Relaxed structures from a DFT study of gaseous InH3(PH3); name: trihydrido(phosphine)indium

They can include metastable forms and fragments. An ion may have rearranged or come apart. Learned potentials proposed many of the starting structures.

The neutral form of InH3(PH3) (6 H, 1 In and 1 P atoms, singlet), relaxed in ωB97X-D3(BJ):
8
pbc="F F F"
In 0.656 0.035 -1.409
H -0.594 -0.847 -2.212
H 0.687 1.757 -1.55
H 2.103 -0.792 -0.953
P -0.496 -0.027 1.065
H -1.767 0.55 1.245
H -0.751 -1.27 1.671
H 0.162 0.593 2.143

The cation of InH3(PH3) (6 H, 1 In and 1 P atoms, charge +1, doublet), relaxed in ωB97X-D3(BJ):
8
pbc="F F F"
In -0.585 0.792 -1.438
H -0.44 -1.853 -1.343
H 0.917 1.077 -2.252
H 0.266 -1.728 -1.569
P -0.098 0.468 1.192
H -0.998 -0.376 1.859
H 1.146 -0.031 1.611
H -0.208 1.651 1.94

The anion of InH3(PH3) (6 H, 1 In and 1 P atoms, charge -1, doublet), relaxed in ωB97X-D3(BJ):
8
pbc="F F F"
In -0.246 -0.143 -1.932
H -0.931 -1.513 -1.012
H 0.177 -0.625 -3.594
H 1.173 0.503 -1.059
P 0.51 0.461 2.011
H -0.134 1.467 1.259
H -0.072 -0.602 1.288
H -0.476 0.452 3.038
